Relaxed surfaces of GeAl3Co4 (Im-3m)

Miller indices refer to the conventional cell with roughly a = 5.7 Å. A slab's termination, or an adsorbate's site, needn't be the most stable one. Unless it was free, the lattice is the bulk crystal's, which may come from another functional.

A (110) slab (12 Al, 16 Co and 4 Ge atoms), relaxed in RPBE with the first 16 atoms held:
32
Lattice="5.8152 0 0 0 8.1339 0 0 0 20.1189" pbc="T T F"
Ge 2.908 4.019 5.587
Ge 0 8.086 5.587
Al 0 4.02 5.698
Al 2.908 8.087 5.698
Co 1.453 1.986 5.827
Co 4.362 1.986 5.827
Co 1.454 6.053 5.827
Co 4.361 6.053 5.827
Al 0 1.988 7.793
Al 2.908 1.988 7.793
Co 1.454 4.022 7.793
Co 4.361 4.022 7.793
Al 0 6.055 7.793
Al 2.908 6.055 7.793
Co 1.454 8.089 7.793
Co 4.361 8.089 7.793
Co 1.454 1.988 9.799
Co 4.362 1.988 9.799
Ge 0 4.021 9.793
Al 2.908 4.021 9.826
Co 1.454 6.054 9.799
Co 4.361 6.054 9.799
Al 0 8.088 9.826
Ge 2.908 8.088 9.793
Co 1.39 4.022 11.724
Co 4.426 4.022 11.724
Co 1.518 8.089 11.724
Co 4.297 8.089 11.724
Al 0 1.924 11.995
Al 2.908 2.051 11.996
Al 2.908 5.991 11.995
Al 0 6.118 11.996

A (110) slab (12 Al, 16 Co and 4 Ge atoms), relaxed in RPBE with the first 16 atoms held:
32
Lattice="5.8152 0 0 0 8.1339 0 0 0 20.1189" pbc="T T F"
Al 0 1.886 5.604
Al 2.908 2.005 5.605
Al 2.908 5.953 5.604
Al 0 6.072 5.605
Co 1.399 3.979 5.875
Co 4.416 3.979 5.875
Co 1.509 8.046 5.875
Co 4.306 8.046 5.875
Co 1.454 1.943 7.793
Co 4.361 1.943 7.793
Ge 0 3.976 7.793
Al 2.908 3.976 7.793
Co 1.454 6.01 7.793
Co 4.361 6.01 7.793
Al 0 8.043 7.793
Ge 2.908 8.043 7.793
Al 0 1.928 9.826
Al 2.908 1.97 9.827
Co 1.444 3.983 9.781
Co 4.371 3.983 9.781
Al 0 6.037 9.827
Al 2.908 5.995 9.826
Co 1.464 8.05 9.781
Co 4.352 8.05 9.781
Co 1.453 1.951 11.78
Co 4.362 1.951 11.78
Co 1.454 6.018 11.78
Co 4.361 6.018 11.78
Al 0 3.985 11.893
Al 2.908 8.052 11.893
Ge 2.908 3.986 12.02
Ge 0 8.052 12.02

A (110) slab with N added as an adsorbate (12 Al, 16 Co, 4 Ge and 1 N atoms, net moment 1.2 μB), relaxed in RPBE with the first 16 atoms held:
33
Lattice="5.8152 0 0 0 8.1339 0 0 0 20.1189" pbc="T T F"
Ge 2.908 4.019 5.587
Ge 0 8.086 5.587
Al 0 4.02 5.698
Al 2.908 8.087 5.698
Co 1.453 1.986 5.827
Co 4.362 1.986 5.827
Co 1.454 6.053 5.827
Co 4.361 6.053 5.827
Al 0 1.988 7.793
Al 2.908 1.988 7.793
Co 1.454 4.022 7.793
Co 4.361 4.022 7.793
Al 0 6.055 7.793
Al 2.908 6.055 7.793
Co 1.454 8.089 7.793
Co 4.361 8.089 7.793
Ge 2.908 8.092 9.736
Co 1.453 1.984 9.828
Co 4.363 1.984 9.828
Ge 0 4.028 9.757
Al 2.908 4.031 9.826
Co 1.449 6.074 9.825
Co 4.367 6.074 9.825
Al 0 8.097 9.837
Co 1.341 4.037 11.72
Co 4.474 4.037 11.72
Co 1.664 8.111 11.766
Co 4.15 8.111 11.767
Al 0 1.951 12.005
Al 2.907 2.161 11.982
Al 2.907 5.92 11.972
Al 0 6.127 11.994
N 0 8.107 12.431
